Relaxed point defects in TaSi2 (P6422)

Each is one defect in a periodic cell, named by the atoms that it adds and removes. Nearby atoms may have rearranged, and its site needn't be the most stable one. Unless it was free, the lattice is the bulk crystal's, which may come from another functional.

Ga in place of one Ta atom (GaSi48Ta23), relaxed in r2SCAN:
72
Lattice="4.7795 8.2783 0 4.7795 -8.2783 0 0 0 -13.1106" pbc="T T T"
Ta 4.779 -4.139 -13.107
Si 4.806 1.336 -13.086
Si 4.753 6.942 -13.086
Ta 3.605 -6.218 -10.929
Si 6.028 -4.788 -10.911
Si 3.531 -3.491 -10.911
Ta 1.209 -2.071 -10.917
Ta 5.954 -2.061 -10.929
Si 3.587 -0.67 -10.886
Si 8.415 -0.665 -10.912
Si 1.192 0.67 -10.886
Si 5.923 0.665 -10.912
Ta 3.57 2.071 -10.917
Si 6.038 3.475 -10.925
Si 3.521 4.804 -10.925
Ta 5.974 -6.2 -8.722
Si 3.53 -4.808 -8.736
Si 6.029 -3.47 -8.736
Ta 3.585 -2.078 -8.722
Ta 8.363 -2.068 -8.738
Si 1.138 -0.665 -8.727
Si 5.909 -0.661 -8.735
Si 3.642 0.665 -8.727
Si 8.429 0.661 -8.735
Ta 5.975 2.068 -8.738
Si 3.526 3.483 -8.739
Si 6.033 4.795 -8.739
Si 4.779 -6.964 -6.551
Ta 4.779 -4.139 -6.551
Si 2.39 -2.839 -6.555
Si 7.169 -2.829 -6.555
Si 4.78 -1.314 -6.551
Ta 2.39 0 -6.555
Ta 7.169 0 -6.555
Si 4.78 1.314 -6.56
Si 2.39 2.839 -6.555
Si 7.169 2.829 -6.555
Ta 4.779 4.139 -6.559
Si 4.779 6.964 -6.56
Si 6.033 -4.795 -4.371
Si 3.526 -3.483 -4.371
Ta 5.975 -2.068 -4.373
Si 3.642 -0.665 -4.383
Si 8.429 -0.661 -4.376
Si 1.138 0.665 -4.383
Si 5.909 0.661 -4.376
Ta 3.585 2.078 -4.388
Ta 8.363 2.068 -4.373
Si 6.029 3.47 -4.375
Si 3.53 4.808 -4.375
Ta 5.974 6.2 -4.388
Si 3.521 -4.804 -2.186
Si 6.038 -3.475 -2.186
Ta 3.57 -2.071 -2.193
Si 1.192 -0.67 -2.225
Si 5.923 -0.665 -2.198
Si 3.587 0.67 -2.225
Si 8.415 0.665 -2.198
Ta 1.209 2.071 -2.193
Ta 5.954 2.061 -2.182
Si 3.531 3.491 -2.2
Si 6.028 4.788 -2.2
Ta 3.605 6.218 -2.182
Si 4.753 -6.942 -0.025
Si 2.39 -2.914 0
Si 7.169 -2.813 0
Si 4.806 -1.336 -0.025
Ga 2.39 0 0
Ta 7.169 0 0
Si 7.169 2.813 0
Si 2.39 2.914 0
Ta 4.779 4.139 -0.004

Ga in place of one Si atom (GaSi47Ta24), relaxed in r2SCAN:
72
Lattice="4.7795 8.2783 0 4.7795 -8.2783 0 0 0 -13.1106" pbc="T T T"
Ta 2.414 -0.016 -13.107
Si 7.185 2.817 -13.101
Si 6.02 -4.806 -10.932
Si 3.523 -3.484 -10.918
Ta 5.976 -2.071 -10.925
Si 3.642 -0.656 -10.919
Si 8.425 -0.647 -10.936
Si 1.141 0.649 -10.92
Si 5.915 0.656 -10.923
Ta 3.583 2.07 -10.926
Ta 8.341 2.076 -10.879
Si 6.03 3.486 -10.923
Si 3.523 4.793 -10.926
Ta 5.971 6.206 -10.92
Ta 5.972 -6.208 -8.736
Si 3.524 -4.788 -8.729
Si 6.032 -3.486 -8.743
Ta 3.582 -2.067 -8.737
Si 1.137 -0.656 -8.74
Si 5.917 -0.659 -8.739
Si 8.423 0.648 -8.732
Si 3.644 0.657 -8.74
Ta 5.977 2.07 -8.738
Si 3.525 3.484 -8.742
Si 6.03 4.795 -8.737
Ta 3.585 6.207 -8.742
Si 4.779 -6.966 -6.555
Ta 4.779 -4.138 -6.555
Si 2.389 -2.826 -6.552
Si 7.17 -2.826 -6.559
Si 4.779 -1.314 -6.555
Ta 2.391 -0.001 -6.558
Ta 7.168 -0.001 -6.553
Si 4.779 1.313 -6.555
Si 2.391 2.827 -6.557
Si 7.168 2.827 -6.554
Ta 4.779 4.138 -6.555
Si 4.779 6.962 -6.555
Ta 3.587 -6.208 -4.374
Si 6.035 -4.788 -4.381
Si 3.527 -3.486 -4.367
Ta 5.977 -2.067 -4.374
Si 3.642 -0.659 -4.372
Si 8.422 -0.656 -4.37
Si 1.136 0.648 -4.378
Si 5.915 0.657 -4.371
Ta 3.582 2.07 -4.372
Si 6.034 3.484 -4.369
Si 3.529 4.795 -4.374
Ta 5.974 6.207 -4.368
Si 3.539 -4.806 -2.179
Si 6.036 -3.484 -2.193
Ta 3.583 -2.071 -2.185
Si 5.917 -0.656 -2.192
Si 1.134 -0.647 -2.175
Si 8.418 0.649 -2.191
Si 3.644 0.656 -2.188
Ta 1.218 2.076 -2.232
Ta 5.976 2.07 -2.185
Si 3.529 3.486 -2.187
Si 6.036 4.793 -2.185
Ta 3.588 6.206 -2.191
Ga 4.779 -6.922 0
Ta 4.779 -4.099 0
Si 2.386 -2.826 0.001
Si 7.173 -2.826 -0.001
Si 4.779 -1.312 0
Ta 7.145 -0.016 -0.004
Si 4.779 1.317 0
Si 2.374 2.817 -0.009
Ta 4.779 4.137 0
Si 4.779 6.955 0

La in place of one Ta atom (LaSi48Ta23), relaxed in r2SCAN:
72
Lattice="4.7795 8.2783 0 4.7795 -8.2783 0 0 0 -13.1106" pbc="T T T"
Ta 4.779 -4.139 -13.109
Si 4.89 1.38 -13.073
Si 4.669 6.899 -13.073
Si 6.019 -4.798 -10.904
Si 3.54 -3.48 -10.904
Ta 5.983 -2.074 -10.903
Si 8.394 -0.655 -10.904
Si 5.944 0.655 -10.904
Ta 3.586 2.08 -10.897
Ta 8.356 2.074 -10.903
Si 6.041 3.481 -10.922
Si 3.518 4.797 -10.922
Ta 5.973 6.199 -10.897
Si 3.662 -0.683 -10.79
Si 1.118 0.683 -10.79
Ta 5.965 -6.19 -8.693
Si 3.531 -4.8 -8.73
Si 6.028 -3.478 -8.73
Ta 3.594 -2.089 -8.693
Ta 8.354 -2.068 -8.734
Si 1.138 -0.675 -8.71
Si 5.918 -0.661 -8.725
Si 3.641 0.675 -8.71
Si 8.42 0.661 -8.725
Ta 5.984 2.068 -8.734
Si 3.526 3.486 -8.734
Si 6.033 4.792 -8.734
Si 2.39 -2.845 -6.555
Si 7.169 -2.829 -6.555
Ta 2.39 0 -6.555
Ta 7.169 0 -6.555
Si 4.789 1.309 -6.564
Si 2.39 2.845 -6.555
Si 7.169 2.829 -6.555
Ta 4.779 4.139 -6.561
Si 4.77 6.969 -6.564
Si 4.77 -6.969 -6.547
Ta 4.779 -4.139 -6.549
Si 4.789 -1.309 -6.547
Si 6.033 -4.792 -4.377
Si 3.526 -3.486 -4.377
Ta 5.984 -2.068 -4.377
Si 3.641 -0.675 -4.401
Si 8.42 -0.661 -4.386
Si 1.138 0.675 -4.401
Si 5.918 0.661 -4.386
Ta 3.594 2.089 -4.418
Ta 8.354 2.068 -4.377
Si 6.028 3.478 -4.381
Si 3.531 4.8 -4.381
Ta 5.965 6.19 -4.418
Si 1.118 -0.683 -2.32
Si 3.662 0.683 -2.32
Ta 5.973 -6.199 -2.213
Si 3.518 -4.797 -2.189
Si 6.041 -3.481 -2.189
Ta 3.586 -2.08 -2.213
Ta 8.356 -2.074 -2.208
Si 5.944 -0.655 -2.206
Si 8.394 0.655 -2.206
Ta 5.983 2.074 -2.208
Si 3.54 3.48 -2.206
Si 6.019 4.798 -2.206
Si 4.669 -6.899 -0.038
Si 2.39 -2.931 0
Si 7.169 -2.821 0
Si 4.89 -1.38 -0.038
La 2.39 0 0
Ta 7.169 0 0
Si 7.169 2.821 0
Si 2.39 2.931 0
Ta 4.779 4.139 -0.002

La in place of one Si atom (LaSi47Ta24), relaxed in r2SCAN:
72
Lattice="4.7795 8.2783 0 4.7795 -8.2783 0 0 0 -13.1106" pbc="T T T"
Si 2.379 -2.803 -13.098
Ta 2.496 -0.062 -13.092
Si 7.097 2.892 -13.039
Si 5.982 -4.807 -10.925
Si 3.498 -3.467 -10.889
Ta 5.983 -2.071 -10.922
Si 3.659 -0.674 -10.872
Si 8.37 -0.637 -10.937
Si 5.882 0.659 -10.912
Ta 3.545 2.06 -10.924
Si 5.98 3.514 -10.885
Si 3.498 4.774 -10.92
Ta 5.965 6.207 -10.9
Si 1.315 0.556 -10.751
Ta 8.236 2.084 -10.773
Ta 3.59 6.202 -8.756
Ta 5.965 -6.2 -8.709
Si 3.528 -4.767 -8.695
Si 6.024 -3.479 -8.743
Ta 3.578 -2.064 -8.71
Si 1.13 -0.691 -8.691
Si 5.909 -0.665 -8.733
Si 8.434 0.63 -8.701
Si 3.653 0.664 -8.723
Ta 5.99 2.069 -8.73
Si 3.517 3.48 -8.738
Si 6.027 4.798 -8.719
Si 4.779 -6.978 -6.555
Ta 4.779 -4.127 -6.555
Si 7.174 -2.826 -6.576
Si 4.779 -1.304 -6.555
Ta 2.395 0.002 -6.556
Ta 7.164 0.002 -6.555
Si 4.779 1.328 -6.555
Si 2.394 2.829 -6.556
Si 7.165 2.829 -6.555
Ta 4.779 4.137 -6.555
Si 4.779 6.94 -6.555
Si 2.385 -2.826 -6.534
Ta 3.594 -6.2 -4.401
Si 6.031 -4.767 -4.416
Si 3.535 -3.479 -4.368
Ta 5.981 -2.064 -4.401
Si 3.65 -0.665 -4.377
Si 8.429 -0.691 -4.419
Si 1.125 0.63 -4.409
Si 5.906 0.664 -4.387
Ta 3.569 2.069 -4.38
Si 6.042 3.48 -4.372
Si 3.532 4.798 -4.391
Ta 5.969 6.202 -4.355
Si 8.244 0.556 -2.359
Ta 1.323 2.084 -2.337
Si 3.577 -4.807 -2.186
Si 6.061 -3.467 -2.222
Ta 3.576 -2.071 -2.189
Si 5.9 -0.674 -2.239
Si 1.189 -0.637 -2.174
Si 3.677 0.659 -2.198
Ta 6.014 2.06 -2.186
Si 3.579 3.514 -2.226
Si 6.061 4.774 -2.19
Ta 3.594 6.207 -2.211
Si 2.462 2.892 -0.072
La 4.779 -6.857 0
Ta 4.779 -3.978 0
Si 7.18 -2.803 -0.013
Si 4.779 -1.297 0
Ta 7.063 -0.062 -0.018
Si 4.779 1.335 0
Ta 4.779 4.153 0
Si 4.779 6.798 0

Ge in place of one Ta atom (GeSi48Ta23), relaxed in r2SCAN:
72
Lattice="4.7795 8.2783 0 4.7795 -8.2783 0 0 0 -13.1106" pbc="T T T"
Ta 4.779 -4.139 -13.107
Si 4.822 1.347 -13.081
Si 4.737 6.932 -13.081
Ta 3.605 -6.216 -10.924
Si 6.027 -4.793 -10.912
Si 3.532 -3.485 -10.912
Ta 1.2 -2.078 -10.91
Ta 5.954 -2.063 -10.924
Si 3.584 -0.666 -10.885
Si 8.411 -0.66 -10.91
Si 1.196 0.666 -10.885
Si 5.927 0.66 -10.91
Ta 3.58 2.078 -10.91
Si 6.04 3.474 -10.926
Si 3.519 4.804 -10.926
Ta 5.973 -6.202 -8.721
Si 3.53 -4.806 -8.735
Si 6.029 -3.473 -8.735
Ta 3.586 -2.076 -8.721
Ta 8.361 -2.069 -8.738
Si 1.136 -0.664 -8.727
Si 5.91 -0.659 -8.732
Si 3.644 0.664 -8.727
Si 8.429 0.659 -8.732
Ta 5.977 2.069 -8.738
Si 3.527 3.484 -8.738
Si 6.032 4.794 -8.738
Si 4.778 -6.964 -6.55
Ta 4.779 -4.139 -6.551
Si 2.39 -2.837 -6.555
Si 7.169 -2.829 -6.555
Si 4.781 -1.314 -6.55
Ta 2.39 0 -6.555
Ta 7.169 0 -6.555
Si 4.781 1.314 -6.56
Si 2.39 2.837 -6.555
Si 7.169 2.829 -6.555
Ta 4.779 4.139 -6.559
Si 4.778 6.964 -6.56
Si 6.032 -4.794 -4.372
Si 3.527 -3.484 -4.372
Ta 5.977 -2.069 -4.373
Si 3.644 -0.664 -4.383
Si 8.429 -0.659 -4.378
Si 1.136 0.664 -4.383
Si 5.91 0.659 -4.378
Ta 3.586 2.076 -4.389
Ta 8.361 2.069 -4.373
Si 6.029 3.473 -4.376
Si 3.53 4.806 -4.376
Ta 5.973 6.202 -4.389
Si 3.519 -4.804 -2.184
Si 6.04 -3.474 -2.184
Ta 3.58 -2.078 -2.2
Si 1.196 -0.666 -2.225
Si 5.927 -0.66 -2.201
Si 3.584 0.666 -2.225
Si 8.411 0.66 -2.201
Ta 1.2 2.078 -2.2
Ta 5.954 2.063 -2.186
Si 3.532 3.485 -2.198
Si 6.027 4.793 -2.198
Ta 3.605 6.216 -2.186
Si 4.737 -6.932 -0.03
Si 2.39 -2.911 0
Si 7.169 -2.817 0
Si 4.822 -1.347 -0.03
Ge 2.39 0 0
Ta 7.169 0 0
Si 7.169 2.817 0
Si 2.39 2.911 0
Ta 4.779 4.139 -0.004

Ge in place of one Si atom (GeSi47Ta24), relaxed in r2SCAN:
72
Lattice="4.7795 8.2783 0 4.7795 -8.2783 0 0 0 -13.1106" pbc="T T T"
Ta 2.401 -0.01 -13.108
Si 7.154 2.837 -13.102
Si 6.033 -4.794 -10.926
Si 3.527 -3.483 -10.922
Ta 1.197 -2.069 -10.922
Ta 5.976 -2.069 -10.925
Si 3.647 -0.658 -10.923
Si 8.421 -0.656 -10.927
Si 1.159 0.64 -10.896
Si 5.918 0.656 -10.925
Ta 3.584 2.068 -10.925
Ta 8.354 2.074 -10.906
Si 6.027 3.486 -10.92
Si 3.525 4.795 -10.925
Si 3.526 -4.791 -8.736
Si 6.032 -3.482 -8.741
Ta 3.585 -2.069 -8.738
Si 1.138 -0.661 -8.733
Si 5.918 -0.656 -8.74
Si 3.645 0.657 -8.739
Si 8.422 0.655 -8.737
Ta 1.196 2.072 -8.737
Ta 5.976 2.07 -8.74
Si 3.527 3.483 -8.74
Si 6.032 4.796 -8.737
Ta 3.586 6.209 -8.741
Si 4.779 -6.964 -6.555
Ta 4.779 -4.137 -6.555
Si 2.39 -2.825 -6.553
Si 7.169 -2.825 -6.557
Si 4.779 -1.311 -6.555
Ta 2.391 0.002 -6.555
Ta 7.168 0.002 -6.555
Si 4.779 1.315 -6.555
Si 2.391 2.828 -6.555
Si 7.168 2.828 -6.555
Ta 4.779 4.141 -6.555
Si 4.779 6.965 -6.555
Ta 3.584 -6.207 -4.373
Si 6.033 -4.791 -4.375
Si 3.527 -3.482 -4.37
Ta 1.194 -2.069 -4.369
Ta 5.974 -2.069 -4.372
Si 3.641 -0.656 -4.371
Si 8.421 -0.661 -4.378
Si 1.137 0.655 -4.374
Si 5.914 0.657 -4.372
Ta 3.583 2.07 -4.371
Si 6.032 3.483 -4.37
Si 3.527 4.796 -4.373
Si 3.526 -4.794 -2.185
Si 6.032 -3.483 -2.189
Ta 3.583 -2.069 -2.185
Ta 8.362 -2.069 -2.189
Si 1.138 -0.656 -2.184
Si 5.912 -0.658 -2.188
Si 8.4 0.64 -2.215
Si 3.641 0.656 -2.185
Ta 1.205 2.074 -2.204
Ta 5.975 2.068 -2.186
Si 3.532 3.486 -2.19
Si 6.034 4.795 -2.186
Ge 4.779 -6.947 0
Ta 4.779 -4.125 0
Si 2.391 -2.824 0.001
Si 7.168 -2.824 -0.001
Si 4.779 -1.314 0
Ta 7.158 -0.01 -0.002
Si 4.779 1.311 0
Si 2.405 2.837 -0.009
Ta 4.779 4.139 0
Si 4.779 6.931 0

Sc in place of one Ta atom (ScSi48Ta23), relaxed in r2SCAN:
72
Lattice="4.7795 8.2783 0 4.7795 -8.2783 0 0 0 -13.1106" pbc="T T T"
Ta 4.779 -4.139 -13.106
Si 4.789 1.304 -13.109
Si 4.77 6.974 -13.109
Si 6.029 -4.794 -10.92
Si 3.53 -3.484 -10.92
Ta 1.197 -2.068 -10.918
Ta 5.979 -2.071 -10.921
Si 3.62 -0.672 -10.9
Si 8.412 -0.664 -10.918
Si 1.159 0.672 -10.9
Si 5.927 0.664 -10.918
Ta 3.582 2.068 -10.918
Ta 8.359 2.071 -10.921
Si 6.033 3.481 -10.928
Si 3.526 4.797 -10.928
Ta 5.973 -6.205 -8.729
Si 3.528 -4.797 -8.74
Si 6.031 -3.482 -8.74
Ta 3.586 -2.073 -8.729
Ta 8.36 -2.071 -8.735
Si 1.136 -0.657 -8.737
Si 5.915 -0.657 -8.737
Si 3.644 0.657 -8.737
Si 8.424 0.657 -8.737
Ta 5.979 2.071 -8.735
Si 3.527 3.483 -8.74
Si 6.032 4.795 -8.74
Si 4.779 -6.965 -6.552
Ta 4.779 -4.139 -6.554
Si 2.39 -2.832 -6.555
Si 7.169 -2.832 -6.555
Si 4.78 -1.313 -6.552
Ta 2.39 0 -6.555
Ta 7.169 0 -6.555
Si 4.78 1.313 -6.558
Si 2.39 2.832 -6.555
Si 7.169 2.832 -6.555
Ta 4.779 4.139 -6.556
Si 4.779 6.965 -6.558
Si 6.032 -4.795 -4.37
Si 3.527 -3.483 -4.37
Ta 5.979 -2.071 -4.375
Si 3.644 -0.657 -4.373
Si 8.424 -0.657 -4.374
Si 1.136 0.657 -4.373
Si 5.915 0.657 -4.374
Ta 3.586 2.073 -4.381
Ta 8.36 2.071 -4.375
Si 6.031 3.482 -4.371
Si 3.528 4.797 -4.371
Ta 5.973 6.205 -4.381
Si 3.526 -4.797 -2.183
Si 6.033 -3.481 -2.183
Ta 3.582 -2.068 -2.192
Ta 8.359 -2.071 -2.19
Si 1.159 -0.672 -2.21
Si 5.927 -0.664 -2.193
Si 3.62 0.672 -2.21
Si 8.412 0.664 -2.193
Ta 1.197 2.068 -2.192
Ta 5.979 2.071 -2.19
Si 3.53 3.484 -2.191
Si 6.029 4.794 -2.191
Si 4.77 -6.974 -0.002
Si 2.39 -2.847 0
Si 7.169 -2.826 0
Si 4.789 -1.304 -0.002
Sc 2.39 0 0
Ta 7.169 0 0
Si 2.39 2.847 0
Si 7.169 2.826 0
Ta 4.779 4.139 -0.004

Sc in place of one Si atom (ScSi47Ta24), relaxed in r2SCAN:
72
Lattice="4.7795 8.2783 0 4.7795 -8.2783 0 0 0 -13.1106" pbc="T T T"
Si 2.376 -2.829 -13.103
Ta 2.455 -0.045 -13.086
Si 7.192 2.811 -13.074
Si 8.431 -0.611 -10.962
Si 5.978 -4.854 -10.945
Si 3.517 -3.48 -10.902
Ta 5.984 -2.077 -10.925
Si 3.646 -0.656 -10.889
Si 1.185 0.636 -10.865
Si 5.913 0.659 -10.916
Ta 3.583 2.072 -10.92
Si 6.02 3.495 -10.91
Si 3.512 4.782 -10.924
Ta 5.964 6.195 -10.906
Ta 8.302 2.094 -10.788
Ta 3.589 6.208 -8.754
Ta 5.971 -6.201 -8.712
Si 3.519 -4.773 -8.698
Si 6.033 -3.486 -8.749
Ta 3.58 -2.06 -8.725
Si 1.132 -0.661 -8.731
Si 5.917 -0.663 -8.739
Si 8.433 0.633 -8.71
Si 3.652 0.665 -8.731
Ta 5.982 2.074 -8.729
Si 3.519 3.489 -8.742
Si 6.028 4.797 -8.727
Si 4.779 -6.977 -6.555
Ta 4.779 -4.129 -6.555
Si 7.173 -2.821 -6.571
Si 4.779 -1.31 -6.555
Ta 2.392 -0.001 -6.56
Ta 7.167 -0.001 -6.55
Si 4.779 1.318 -6.555
Si 2.394 2.832 -6.556
Si 7.165 2.832 -6.555
Ta 4.779 4.14 -6.555
Si 4.779 6.954 -6.555
Si 2.386 -2.821 -6.539
Ta 3.588 -6.201 -4.399
Si 6.04 -4.773 -4.413
Si 3.526 -3.486 -4.362
Ta 5.979 -2.06 -4.386
Si 3.642 -0.663 -4.371
Si 8.427 -0.661 -4.38
Si 1.126 0.633 -4.4
Si 5.907 0.665 -4.379
Ta 3.577 2.074 -4.382
Si 6.04 3.489 -4.369
Si 3.531 4.797 -4.383
Ta 5.97 6.208 -4.357
Ta 1.257 2.094 -2.322
Si 3.581 -4.854 -2.166
Si 6.042 -3.48 -2.209
Ta 3.575 -2.077 -2.186
Si 5.913 -0.656 -2.221
Si 8.374 0.636 -2.246
Si 3.646 0.659 -2.195
Ta 5.976 2.072 -2.191
Si 3.539 3.495 -2.201
Si 6.047 4.782 -2.186
Ta 3.595 6.195 -2.204
Si 1.128 -0.611 -2.149
Sc 4.779 -6.914 0
Ta 4.779 -4.031 0
Si 7.183 -2.829 -0.007
Si 4.779 -1.312 0
Ta 7.104 -0.045 -0.024
Si 4.779 1.326 0
Si 2.367 2.811 -0.036
Ta 4.779 4.131 0
Si 4.779 6.908 0

Zr in place of one Ta atom (Si48Ta23Zr), relaxed in r2SCAN:
72
Lattice="4.7795 8.2783 0 4.7795 -8.2783 0 0 0 -13.1106" pbc="T T T"
Ta 4.779 -4.139 -13.108
Si 6.028 -4.795 -10.918
Si 3.531 -3.484 -10.918
Ta 1.195 -2.069 -10.921
Ta 5.984 -2.073 -10.917
Si 3.651 -0.669 -10.892
Si 8.413 -0.659 -10.919
Si 1.129 0.669 -10.892
Si 5.926 0.659 -10.919
Ta 3.584 2.069 -10.921
Ta 8.354 2.073 -10.917
Si 6.033 3.483 -10.926
Si 3.526 4.796 -10.926
Ta 5.972 -6.205 -8.729
Si 3.527 -4.795 -8.737
Si 6.032 -3.483 -8.737
Ta 3.587 -2.073 -8.729
Ta 8.361 -2.07 -8.737
Si 1.136 -0.66 -8.735
Si 5.918 -0.657 -8.736
Si 3.643 0.66 -8.735
Si 8.421 0.657 -8.736
Ta 5.978 2.07 -8.737
Si 3.527 3.484 -8.74
Si 6.032 4.795 -8.74
Si 4.778 -6.966 -6.553
Ta 4.779 -4.139 -6.553
Si 2.39 -2.831 -6.555
Si 7.169 -2.829 -6.555
Si 4.781 -1.312 -6.553
Ta 2.39 0 -6.555
Ta 7.169 0 -6.555
Si 4.781 1.312 -6.558
Si 2.39 2.831 -6.555
Si 7.169 2.829 -6.555
Ta 4.779 4.139 -6.557
Si 4.778 6.966 -6.558
Si 6.032 -4.795 -4.37
Si 3.527 -3.484 -4.37
Ta 5.978 -2.07 -4.374
Si 3.643 -0.66 -4.375
Si 8.421 -0.657 -4.375
Si 1.136 0.66 -4.375
Si 5.918 0.657 -4.375
Ta 3.587 2.073 -4.382
Ta 8.361 2.07 -4.374
Si 6.032 3.483 -4.373
Si 3.527 4.795 -4.373
Ta 5.972 6.205 -4.382
Si 3.526 -4.796 -2.185
Si 6.033 -3.483 -2.185
Ta 3.584 -2.069 -2.19
Ta 8.354 -2.073 -2.194
Si 1.129 -0.669 -2.218
Si 5.926 -0.659 -2.191
Si 3.651 0.669 -2.218
Si 8.413 0.659 -2.191
Ta 1.195 2.069 -2.19
Ta 5.984 2.073 -2.194
Si 3.531 3.484 -2.192
Si 6.028 4.795 -2.192
Si 4.754 -6.958 0
Si 2.39 -2.854 0
Si 7.169 -2.826 0
Si 4.805 -1.32 0
Zr 2.39 0 0
Ta 7.169 0 0
Si 4.805 1.32 0
Si 7.169 2.826 0
Si 2.39 2.854 0
Ta 4.779 4.139 -0.002
Si 4.754 6.958 0

Zr in place of one Si atom (Si47Ta24Zr), relaxed in r2SCAN:
72
Lattice="4.7795 8.2783 0 4.7795 -8.2783 0 0 0 -13.1106" pbc="T T T"
Si 2.377 -2.829 -13.103
Ta 2.452 -0.048 -13.079
Si 7.173 2.827 -13.066
Si 8.423 -0.617 -10.954
Si 5.981 -4.853 -10.939
Si 3.514 -3.478 -10.895
Ta 5.988 -2.076 -10.923
Si 3.651 -0.657 -10.885
Si 5.912 0.661 -10.915
Ta 3.584 2.071 -10.919
Si 6.013 3.495 -10.904
Si 3.511 4.78 -10.923
Ta 5.964 6.195 -10.907
Si 1.203 0.624 -10.844
Ta 8.291 2.09 -10.777
Ta 3.589 6.207 -8.753
Ta 5.968 -6.2 -8.709
Si 3.518 -4.769 -8.691
Si 6.032 -3.484 -8.747
Ta 3.579 -2.06 -8.723
Si 1.131 -0.666 -8.723
Si 5.914 -0.661 -8.739
Si 8.434 0.631 -8.702
Si 3.654 0.667 -8.728
Ta 5.981 2.073 -8.726
Si 3.517 3.486 -8.741
Si 6.028 4.797 -8.723
Si 4.779 -6.979 -6.555
Ta 4.779 -4.129 -6.555
Si 7.172 -2.822 -6.572
Si 4.779 -1.309 -6.555
Ta 2.393 -0.003 -6.56
Ta 7.166 -0.003 -6.551
Si 4.779 1.318 -6.555
Si 2.394 2.831 -6.557
Si 7.165 2.831 -6.553
Ta 4.779 4.14 -6.555
Si 4.779 6.951 -6.555
Si 2.387 -2.822 -6.538
Ta 3.591 -6.2 -4.402
Si 6.041 -4.769 -4.419
Si 3.527 -3.484 -4.364
Ta 5.98 -2.06 -4.388
Si 3.645 -0.661 -4.372
Si 8.428 -0.666 -4.388
Si 1.125 0.631 -4.409
Si 5.905 0.667 -4.382
Ta 3.578 2.073 -4.385
Si 6.042 3.486 -4.369
Si 3.531 4.797 -4.387
Ta 5.97 6.207 -4.358
Si 8.356 0.624 -2.266
Ta 1.268 2.09 -2.334
Si 3.578 -4.853 -2.172
Si 6.045 -3.478 -2.215
Ta 3.571 -2.076 -2.188
Si 5.908 -0.657 -2.225
Si 1.136 -0.617 -2.156
Si 3.647 0.661 -2.195
Ta 5.975 2.071 -2.191
Si 3.546 3.495 -2.207
Si 6.048 4.78 -2.187
Ta 3.595 6.195 -2.204
Zr 4.779 -6.873 0
Ta 4.779 -4.029 0
Si 7.182 -2.829 -0.007
Si 4.779 -1.31 0
Ta 7.107 -0.048 -0.032
Si 4.779 1.319 0
Si 2.386 2.827 -0.045
Ta 4.779 4.134 0
Si 4.779 6.897 0

Sb in place of one Ta atom (SbSi48Ta23), relaxed in r2SCAN:
72
Lattice="4.7795 8.2783 0 4.7795 -8.2783 0 0 0 -13.1106" pbc="T T T"
Si 4.892 1.407 -13.061
Si 4.667 6.872 -13.061
Ta 3.598 -6.214 -10.915
Si 6.019 -4.792 -10.902
Si 3.54 -3.487 -10.902
Ta 1.208 -2.073 -10.913
Ta 5.961 -2.065 -10.915
Si 8.408 -0.655 -10.903
Si 5.93 0.655 -10.903
Ta 3.572 2.073 -10.913
Si 6.042 3.48 -10.918
Si 3.517 4.798 -10.918
Si 3.637 -0.677 -10.813
Si 1.143 0.677 -10.813
Ta 5.97 -6.194 -8.704
Si 3.529 -4.806 -8.729
Si 6.03 -3.472 -8.729
Ta 3.589 -2.084 -8.704
Ta 8.36 -2.068 -8.737
Si 1.138 -0.677 -8.712
Si 5.915 -0.662 -8.725
Si 3.641 0.677 -8.712
Si 8.424 0.662 -8.725
Ta 5.979 2.068 -8.737
Si 3.527 3.483 -8.737
Si 6.032 4.795 -8.737
Si 2.39 -2.845 -6.555
Si 7.169 -2.83 -6.555
Ta 2.39 0 -6.555
Ta 7.169 0 -6.555
Si 4.787 1.313 -6.561
Si 2.39 2.845 -6.555
Si 7.169 2.83 -6.555
Ta 4.779 4.139 -6.561
Si 4.772 6.965 -6.561
Si 4.772 -6.965 -6.55
Ta 4.779 -4.139 -6.55
Si 4.787 -1.313 -6.55
Si 6.032 -4.795 -4.374
Si 3.527 -3.483 -4.374
Ta 5.979 -2.068 -4.373
Si 3.641 -0.677 -4.399
Si 8.424 -0.662 -4.385
Si 1.138 0.677 -4.399
Si 5.915 0.662 -4.385
Ta 3.589 2.084 -4.407
Ta 8.36 2.068 -4.373
Si 6.03 3.472 -4.381
Si 3.529 4.806 -4.381
Ta 5.97 6.194 -4.407
Si 1.143 -0.677 -2.298
Si 3.637 0.677 -2.298
Si 3.517 -4.798 -2.192
Si 6.042 -3.48 -2.192
Ta 3.572 -2.073 -2.198
Si 5.93 -0.655 -2.208
Si 8.408 0.655 -2.208
Ta 1.208 2.073 -2.198
Ta 5.961 2.065 -2.195
Si 3.54 3.487 -2.208
Si 6.019 4.792 -2.208
Ta 3.598 6.214 -2.195
Si 4.667 -6.872 -0.05
Ta 4.779 -4.139 0.001
Si 2.39 -2.959 0
Si 7.169 -2.816 0
Si 4.892 -1.407 -0.05
Sb 2.39 0 0
Ta 7.169 0 0
Si 7.169 2.816 0
Si 2.39 2.959 0
Ta 4.779 4.139 -0.001
